Relaxed point defects in Lu2Si2O7 (Fd-3m)

Each is one defect in a periodic cell, named by the atoms that it adds and removes. Nearby atoms may have rearranged, and its site needn't be the most stable one. Unless it was free, the lattice is the bulk crystal's, which may come from another functional.

One interstitial Cu atom (CuLu16O56Si16, charge +3, atomic moments summing to 1.9 μB), loosely relaxed in r2SCAN:
89
Lattice="0 9.5113 0 -9.5113 0 0 0 0 9.5113" pbc="T T T"
Si -2.358 2.399 0.005
Si -7.111 7.152 0.005
O -1.157 3.599 0.647
O -5.912 8.354 0.647
O -0.607 6.003 1.131
O -3.507 8.903 1.131
O -8.309 1.203 1.194
O -5.428 1.186 1.182
O -1.689 1.23 1.203
O -8.324 4.082 1.182
O -3.576 5.934 1.235
O -8.28 7.822 1.203
O -3.573 3.08 1.26
O -6.43 5.938 1.26
O -1.161 8.35 1.694
O -5.928 3.582 1.771
Lu -2.06 4.853 2.237
Lu -4.656 7.449 2.236
Lu -7.174 0.002 2.417
Si -2.32 0.03 2.374
Si -4.752 2.23 2.386
Lu -9.51 2.338 2.418
Si -7.281 4.759 2.386
Si -9.481 7.19 2.374
Cu -4.679 4.832 2.485
O -3.564 1.152 3.059
O -8.358 5.946 3.059
O -1.197 6.483 3.535
O -3.028 8.313 3.535
O -1.18 0.679 3.578
O -5.959 1.671 3.57
O -7.839 3.551 3.57
O -1.207 3.575 3.562
O -8.832 8.33 3.578
O -5.936 8.304 3.562
O -4.168 3.474 3.666
O -6.036 5.342 3.666
O -3.66 5.85 4.042
O -8.327 1.183 4.097
Si -2.353 7.157 4.745
Si -9.509 0.002 4.77
Si -7.149 2.362 4.774
Lu -2.334 2.365 4.778
Lu -0.013 4.727 4.801
Lu -7.147 7.175 4.779
Lu -4.782 9.498 4.802
Si -4.784 4.726 4.975
O -1.184 8.326 5.426
O -5.963 3.547 5.496
O -6.466 1.179 5.948
O -3.565 1.195 5.943
O -0.671 1.191 5.95
O -8.332 3.044 5.949
O -8.315 5.944 5.942
O -1.72 5.933 5.898
O -3.578 7.791 5.898
O -8.32 8.84 5.949
O -3.57 4.073 6.004
O -5.438 5.94 6.004
O -1.186 3.566 6.464
O -5.944 8.325 6.464
Si -7.137 0.003 7.138
Lu -2.349 0.025 7.13
Si -9.508 2.373 7.138
Si -2.333 4.765 7.127
Lu -9.485 7.161 7.129
Si -4.746 7.177 7.127
Lu -4.775 2.34 7.161
Lu -7.171 4.736 7.161
O -8.314 1.196 7.812
O -3.52 5.99 7.785
O -5.939 0.686 8.313
O -1.183 1.718 8.326
O -8.825 3.571 8.313
O -5.933 3.577 8.344
O -3.021 3.608 8.348
O -1.153 5.452 8.296
O -5.903 6.489 8.348
O -7.793 8.328 8.326
O -1.175 8.334 8.32
O -4.058 8.357 8.296
O -3.567 1.239 8.843
O -8.271 5.944 8.843
Lu -4.665 4.845 9.295
Lu -9.493 0.018 9.503
Si -4.743 0.045 9.459
Lu -7.146 2.364 9.472
Si -9.465 4.768 9.459
Lu -2.355 7.156 9.476

One interstitial Cu atom (CuLu16O56Si16, charge -1), loosely relaxed in r2SCAN:
89
Lattice="0 9.5113 0 -9.5113 0 0 0 0 9.5113" pbc="T T T"
O -1.2 3.555 0.539
O -5.96 8.306 0.64
O -1.782 1.006 1.004
O -3.754 2.971 0.999
O -8.4 1.23 1.218
O -5.511 1.158 1.157
O -8.341 4.103 1.202
O -6.443 5.94 1.159
O -3.525 5.867 1.219
O -0.654 5.927 1.203
O -8.327 7.825 1.16
O -3.597 8.757 1.156
O -6.008 3.564 1.683
O -1.192 8.261 1.685
Si -4.894 2.371 2.349
Cu -2.391 2.379 2.317
Si -2.385 9.378 2.35
Lu -7.18 0.006 2.354
Si -7.113 4.785 2.354
Lu -4.751 7.087 2.35
Si -9.482 7.155 2.355
Lu -9.491 2.507 2.509
Lu -2.246 4.787 2.513
O -3.729 1.025 2.975
O -8.254 6.013 3.001
O -1.202 0.56 3.539
O -6.012 1.708 3.548
O -4.198 3.553 3.538
O -5.924 8.342 3.506
O -3.046 8.255 3.548
O -7.752 3.652 3.603
O -5.93 5.466 3.555
O -1.101 6.515 3.606
O -8.801 8.338 3.556
O -0.977 3.781 3.927
O -8.344 1.226 4.087
O -3.53 5.923 4.087
Lu -4.731 0.022 4.706
Si -0.006 0.004 4.739
Si -4.752 4.75 4.737
Lu -9.261 4.997 4.706
Si -7.142 2.401 4.768
Lu -2.301 2.453 4.753
Si -2.355 7.126 4.769
Lu -7.049 7.219 4.804
O -5.944 3.58 5.446
O -1.176 8.325 5.446
O -6.46 1.195 5.927
O -3.558 1.197 5.901
O -0.662 1.207 5.91
O -3.549 4.094 5.909
O -5.398 5.954 5.925
O -3.561 7.807 5.927
O -8.313 8.869 5.926
O -8.292 3.079 5.957
O -1.677 5.975 5.958
O -8.187 6.082 6.076
O -5.934 8.334 6.444
O -1.158 3.598 6.527
Si -7.142 0.009 7.12
Lu -2.383 -0.001 7.087
Lu -4.757 2.373 7.085
Si -0.001 2.412 7.098
Si -2.343 4.755 7.097
Si -4.747 7.125 7.12
Lu -7.121 4.739 7.17
Lu -0.021 7.147 7.17
O -8.332 1.198 7.792
O -3.558 5.934 7.791
O -5.965 0.664 8.297
O -1.197 1.691 8.253
O -5.934 3.532 8.334
O -8.806 3.574 8.316
O -3.066 3.559 8.251
O -1.182 5.46 8.317
O -5.944 6.452 8.298
O -7.815 8.324 8.298
O -4.093 8.302 8.297
O -1.225 8.333 8.335
O -3.597 1.157 8.751
O -8.322 5.946 8.852
Si -2.394 2.362 9.358
Lu -0.024 0.036 9.497
Lu -7.181 2.371 9.509
Lu -4.716 4.734 9.497
Si -0.007 4.749 9.5
Si -7.133 7.135 9.48
Lu -2.383 7.088 9.51
Si -4.785 9.483 9.472

One interstitial Cu atom (CuLu16O56Si16, atomic moments summing to 0.9 μB), loosely relaxed in r2SCAN:
89
Lattice="0 9.5113 0 -9.5113 0 0 0 0 9.5113" pbc="T T T"
O -1.206 3.55 0.585
O -5.958 8.309 0.642
O -1.765 1.053 1.037
O -3.704 2.991 1.036
O -5.496 1.167 1.148
O -3.589 8.771 1.149
O -8.364 1.209 1.194
O -8.336 4.098 1.201
O -6.456 5.942 1.174
O -3.546 5.905 1.195
O -0.658 5.932 1.201
O -8.326 7.811 1.173
O -5.998 3.564 1.686
O -1.193 8.269 1.687
Si -4.887 2.365 2.349
Lu -4.772 7.108 2.346
Si -2.391 9.381 2.349
Lu -7.161 9.497 2.346
Cu -2.365 2.392 2.392
Si -7.127 4.782 2.373
Si -9.486 7.141 2.373
Lu -9.402 2.485 2.467
Lu -2.271 4.866 2.468
O -3.708 1.048 2.97
O -8.291 5.977 3.051
O -1.209 0.601 3.532
O -6.001 1.703 3.546
O -4.155 3.547 3.532
O -5.927 8.34 3.524
O -3.053 8.267 3.546
O -7.768 3.625 3.604
O -5.93 5.452 3.553
O -1.131 6.5 3.604
O -8.816 8.337 3.553
O -1.025 3.731 3.736
O -8.338 1.217 4.081
O -3.539 5.929 4.08
Lu -4.735 0.02 4.711
Si -0.008 0.008 4.733
Si -4.749 4.748 4.732
Si -7.131 2.393 4.765
Lu -9.389 4.876 4.82
Si -2.363 7.136 4.765
Lu -7.083 7.185 4.762
Lu -2.271 2.486 4.874
O -5.931 3.571 5.434
O -1.185 8.337 5.434
O -6.458 1.19 5.924
O -3.548 1.207 5.888
O -0.657 1.217 5.916
O -3.539 4.099 5.916
O -5.405 5.946 5.927
O -3.566 7.809 5.924
O -8.321 8.863 5.927
O -8.292 3.071 5.957
O -8.222 6.047 6.029
O -1.685 5.975 5.957
O -5.944 8.323 6.44
O -1.134 3.622 6.491
Si -7.138 0 7.114
Si -9.486 2.397 7.121
Lu -4.768 2.357 7.086
Si -2.359 4.781 7.121
Si -4.756 7.129 7.114
Lu -2.398 9.499 7.087
Lu -7.094 4.77 7.158
Lu -9.499 7.175 7.159
O -8.326 1.193 7.794
O -3.563 5.942 7.794
O -5.958 0.661 8.291
O -1.191 1.704 8.255
O -5.929 3.539 8.321
O -8.814 3.571 8.322
O -3.053 3.565 8.255
O -1.185 5.453 8.322
O -5.945 6.456 8.304
O -7.811 8.322 8.304
O -4.096 8.309 8.291
O -1.217 8.339 8.321
O -3.591 1.166 8.757
O -8.322 5.945 8.845
Si -2.391 2.365 9.368
Lu -0.028 0.021 9.508
Lu -7.162 2.362 9.485
Lu -4.733 4.729 9.509
Si -0.006 4.75 9.502
Si -7.137 7.131 9.492
Lu -2.392 7.108 9.483
Si -4.778 9.489 9.473

One interstitial Cu atom (CuLu16O56Si16, charge +2, atomic moments summing to 1 μB), loosely relaxed in r2SCAN:
89
Lattice="0 9.5113 0 -9.5113 0 0 0 0 9.5113" pbc="T T T"
Lu -7.129 2.372 0.006
O -1.215 3.595 0.652
O -5.906 8.295 0.667
O -3.612 3.044 1.143
O -3.496 8.888 1.142
O -5.419 1.123 1.191
O -8.313 1.183 1.197
O -1.688 1.218 1.189
O -8.388 4.071 1.207
O -3.609 5.944 1.189
O -0.666 5.977 1.155
O -8.278 7.78 1.207
O -6.435 5.848 1.292
O -1.157 8.348 1.696
O -6.064 3.417 1.759
Cu -4.926 4.895 2.241
Si -4.767 2.26 2.347
Lu -2.214 4.818 2.309
Lu -4.586 7.439 2.32
Si -2.319 0.045 2.373
Lu -0.015 2.338 2.395
Si -7.333 4.712 2.425
Si 0.001 7.16 2.378
Lu -7.17 9.489 2.407
O -3.547 1.211 3.044
O -8.392 5.926 3.063
O -4.129 3.642 3.486
O -1.219 6.479 3.537
O -1.168 0.685 3.566
O -5.928 1.67 3.594
O -7.869 3.534 3.596
O -1.195 3.573 3.56
O -8.833 8.311 3.575
O -5.934 8.307 3.573
O -3.016 8.376 3.559
O -6.072 5.368 3.719
O -8.312 1.166 4.097
O -3.619 5.987 4.088
Lu -4.791 0.007 4.803
Si -7.138 2.356 4.777
Lu -2.346 2.368 4.763
Lu -0.018 4.738 4.795
Lu -7.131 7.126 4.762
Si -2.382 7.145 4.751
Si -9.502 9.504 4.769
Si -4.769 4.786 4.874
O -1.182 8.322 5.424
O -5.927 3.537 5.461
O -3.558 1.197 5.933
O -0.672 1.192 5.94
O -3.548 4.087 5.92
O -1.691 5.943 5.913
O -3.567 7.826 5.932
O -6.466 1.174 5.957
O -8.312 3.036 5.966
O -8.315 5.936 5.95
O -5.421 5.941 6.011
O -8.324 8.834 5.956
O -1.168 3.567 6.448
O -5.947 8.321 6.465
Lu -2.363 0.012 7.121
Lu -4.791 2.33 7.123
Si -9.502 2.363 7.14
Si -2.32 4.759 7.087
Lu -9.493 7.156 7.116
Si -4.747 7.175 7.123
Si -7.143 9.503 7.141
Lu -7.17 4.727 7.156
O -8.323 1.177 7.81
O -3.497 5.988 7.756
O -5.946 0.668 8.321
O -1.181 1.709 8.321
O -8.833 3.558 8.332
O -5.934 3.559 8.335
O -3.015 3.573 8.266
O -1.156 5.438 8.295
O -7.792 8.314 8.33
O -4.071 8.331 8.312
O -1.18 8.327 8.318
O -5.905 6.463 8.352
O -3.566 1.2 8.816
O -8.278 5.926 8.865
Lu -4.584 4.806 9.209
Lu -9.492 0.017 9.489
Si -4.747 0.011 9.467
Si -2.381 2.38 9.498
Si -9.509 4.755 9.484
Si -7.11 7.141 9.504
Lu -2.337 7.143 9.498

One interstitial Cu atom (CuLu32O112Si32, charge +1), relaxed in r2SCAN:
177
Lattice="-9.5113 0 9.5113 0 9.5113 9.5113 -9.5113 9.5113 0" pbc="T T T"
O -1.691 1.206 1.185
O -3.565 3.053 1.187
O -6.458 5.946 1.188
O -8.306 7.82 1.185
Si -2.344 0.035 2.376
Si -4.751 2.382 2.374
Lu -0.006 2.373 2.381
Si -7.129 4.76 2.374
Si -9.477 7.167 2.376
Lu -7.138 9.505 2.381
O -3.561 1.191 3.046
O -8.321 5.95 3.046
O -4.082 3.568 3.566
O -1.193 3.57 3.564
O -5.944 5.429 3.566
O -8.831 8.33 3.565
O -5.942 8.319 3.564
O -10.692 10.192 3.565
O -3.565 5.946 4.08
O -8.327 10.695 4.09
Si -7.125 2.386 4.748
Lu -2.385 2.384 4.749
Lu -7.127 7.126 4.749
Lu -4.771 0.006 4.777
Lu -9.505 4.741 4.777
Si -4.752 4.76 4.751
Lu -0.007 4.753 4.76
Si -9.509 9.513 4.762
Lu -4.758 9.505 4.76
Si -7.146 11.876 4.768
O -5.942 3.569 5.428
O -10.701 8.321 5.419
O -6.457 1.192 5.941
O -8.319 3.054 5.941
O -3.561 4.088 5.943
O -11.209 5.945 5.94
O -8.32 5.948 5.943
O -1.691 5.949 5.928
O -5.423 5.951 5.943
O -13.078 7.813 5.939
O -3.563 7.82 5.928
O -8.325 8.835 5.947
O -13.074 10.702 5.942
O -10.187 10.697 5.947
O -6.468 10.695 5.949
O -8.327 12.555 5.949
O -5.943 8.33 6.453
O -10.692 13.079 6.453
Si -7.132 0.001 7.133
Si -9.51 2.379 7.133
Lu -4.77 2.357 7.128
Lu -7.155 4.741 7.128
Si -11.881 4.762 7.144
Si -2.345 4.758 7.099
Si -14.26 7.141 7.144
Lu -9.508 7.141 7.13
Si -4.754 7.167 7.099
Lu -11.881 9.515 7.13
Si -7.14 9.513 7.131
Si -9.509 11.882 7.131
Lu -4.758 11.884 7.14
Lu -7.138 14.264 7.14
O -8.318 1.193 7.801
O -13.066 5.957 7.809
O -3.528 5.983 7.765
O -8.325 10.697 7.809
O -8.834 3.569 8.32
O -5.94 3.571 8.318
O -10.692 5.433 8.314
O -5.926 6.472 8.311
O -13.59 8.33 8.314
O -10.697 8.326 8.319
O -7.796 8.321 8.323
O -4.073 8.336 8.308
O -1.166 8.346 8.299
O -15.453 10.189 8.32
O -5.943 10.192 8.314
O -10.701 11.226 8.323
O -12.55 13.096 8.311
O -8.83 13.079 8.314
O -5.942 13.081 8.326
O -10.686 14.95 8.308
O -8.317 5.945 8.831
O -13.078 10.705 8.831
O -3.563 10.717 8.825
O -8.306 15.46 8.825
Lu -4.666 4.845 9.274
Lu -9.489 0.023 9.491
Si -11.885 2.394 9.507
Lu -14.263 4.76 9.511
Si -9.521 4.762 9.503
Si -16.628 7.138 9.507
Lu -11.886 7.136 9.508
Si -7.139 7.128 9.516
Lu -2.342 7.169 9.475
Si -14.26 9.501 9.503
Lu -9.508 9.515 9.504
Si -4.754 9.546 9.478
Lu -16.632 11.902 9.522
Si -11.894 11.884 9.516
Lu -7.127 11.896 9.519
Si -9.477 14.269 9.478
O -10.704 3.577 10.177
O -15.446 8.318 10.177
O -5.926 8.334 10.172
O -10.688 13.096 10.172
O -8.353 4.085 10.701
O -13.074 5.948 10.696
O -6.484 5.938 10.706
O -10.186 5.957 10.688
O -8.317 7.813 10.7
O -13.066 8.836 10.688
O -3.528 8.88 10.661
O -17.824 10.709 10.701
O -14.937 10.67 10.701
O -11.209 10.705 10.7
O -8.32 10.702 10.696
O -5.424 10.702 10.694
O -13.084 12.538 10.707
O -8.32 13.599 10.694
O -13.055 15.479 10.677
O -10.143 15.495 10.661
O -10.692 8.33 11.212
O -15.531 13.003 11.247
O -5.944 13.079 11.216
O -10.686 17.847 11.207
Lu -4.666 7.372 11.8
Cu -14.165 14.369 11.789
Lu -11.65 14.356 11.799
Lu -11.889 4.76 11.885
Si -7.233 4.752 11.892
Lu -14.263 7.134 11.885
Si -9.521 7.142 11.882
Si -11.881 9.501 11.882
Lu -7.154 9.517 11.904
Si -14.27 11.79 11.892
Lu -9.505 11.868 11.904
O -8.353 5.944 12.559
O -13.078 10.67 12.559
O -10.704 6.468 13.068
O -12.555 8.318 13.068
O -8.834 8.325 13.075
O -5.94 8.328 13.074
O -10.697 10.188 13.075
O -15.465 11.181 13.087
O -5.942 11.217 13.075
O -17.353 13.068 13.087
O -10.695 13.083 13.074
O -7.806 13.081 13.075
O -10.689 15.984 13.06
O -12.55 17.845 13.06
O -13.625 13.002 13.153
O -15.531 14.908 13.153
O -8.319 10.703 13.591
O -13.085 15.449 13.618
Si -11.885 7.137 14.25
Si -9.51 9.512 14.266
Lu -11.9 11.902 14.254
Lu -16.632 16.634 14.254
Si -11.894 16.64 14.272
Si -14.27 14.263 14.366
O -10.696 8.327 14.932
O -15.465 13.068 14.975
O -13.079 10.709 15.446
O -17.824 15.454 15.446
O -8.318 8.843 15.451
O -10.179 10.705 15.451
O -13.079 13.596 15.486
O -14.938 15.455 15.487
O -10.698 13.081 15.968
O -15.453 17.836 15.968
Lu -9.489 7.153 16.622
Lu -11.869 9.534 16.622
O -10.696 11.224 17.829
O -12.555 13.088 17.838
O -15.446 15.979 17.838
O -17.31 17.838 17.829
